Relaxed surfaces of Zr3Ta2C2N2 (P-3m1)

Miller indices refer to the conventional cell with roughly a = 3.2 Å, c = 13.0 Å. A slab's termination, or an adsorbate's site, needn't be the most stable one. Unless it was free, the lattice is the bulk crystal's, which may come from another functional.

A (10-13) slab (10 C, 10 N, 10 Ta and 15 Zr atoms), relaxed in r2SCAN:
45
Lattice="3.2094 0 0 1.6047 15.446 0 0 0 24.9005" pbc="T T F"
C 1.604 2.025 7.619
N 3.21 14.073 7.644
Zr 3.209 0.325 7.719
Ta 3.208 3.423 7.753
N 3.21 10.91 7.754
Zr 1.605 12.5 7.802
C 3.21 7.484 7.853
Zr 1.605 9.198 7.938
Ta 1.606 6.072 8.167
Ta 1.605 1.936 9.905
N 1.605 12.561 9.937
C 3.21 0.454 9.955
Zr 3.21 14.259 10.003
Zr 3.21 10.914 10.066
N 1.605 9.348 10.162
C 1.605 6.005 10.288
Zr 3.21 7.694 10.25
Ta 3.21 4.497 10.431
Ta 3.21 0.434 12.166
N 3.209 11.057 12.344
Zr 1.605 12.721 12.323
C 3.21 14.394 12.3
Zr 1.605 9.444 12.45
C 3.209 4.495 12.6
Zr 1.605 6.168 12.577
N 3.209 7.832 12.556
Ta 1.604 3.008 12.734
Ta 3.209 14.392 14.469
C 1.604 12.884 14.612
N 1.604 9.541 14.738
Zr 3.209 11.195 14.65
Zr 3.209 7.975 14.835
C 1.604 2.989 14.946
Zr 3.209 4.63 14.898
Ta 3.209 1.507 14.995
N 1.604 6.328 14.964
Ta 1.603 12.817 16.733
Zr 1.604 9.691 16.962
C 3.209 11.405 17.048
Ta 1.606 0.019 17.147
Zr 1.604 6.389 17.098
N 3.209 7.979 17.147
Zr 1.605 3.118 17.182
C 3.21 1.418 17.281
N 3.209 4.816 17.257

A (10-12) slab (8 C, 8 N, 8 Ta and 12 Zr atoms), relaxed in r2SCAN:
36
Lattice="3.2094 0 0 0 14.1405 0 0 0 25.3332" pbc="T T F"
C 1.605 2.682 7.853
Ta 0 4.002 7.872
Zr 0 1.057 8.283
N 1.605 13.525 8.495
Zr 0 12.037 8.918
N 1.605 10.46 9.123
Zr 0 8.825 9.539
C 1.605 7.18 9.731
Ta 1.605 3.019 10.147
Ta 0 5.76 10.135
C 0 1.571 10.486
Zr 1.605 14.131 10.792
N 0 12.437 10.977
Zr 1.605 10.878 11.462
N 0 9.287 11.618
Zr 1.605 7.666 12.061
C 0 6.004 12.273
Ta 0 1.935 12.655
Ta 1.605 4.557 12.678
C 1.605 0.489 13.06
Zr 0 12.967 13.272
N 1.605 11.346 13.715
Zr 0 9.755 13.871
N 1.605 8.195 14.356
Zr 0 6.502 14.541
C 1.605 4.921 14.847
Ta 1.605 0.732 15.198
Ta 0 3.473 15.186
C 0 13.453 15.602
Zr 1.605 11.808 15.794
N 0 10.173 16.211
Zr 1.605 8.596 16.416
N 0 7.108 16.839
Zr 1.605 5.435 17.05
Ta 1.605 2.491 17.461
C 0 3.81 17.48
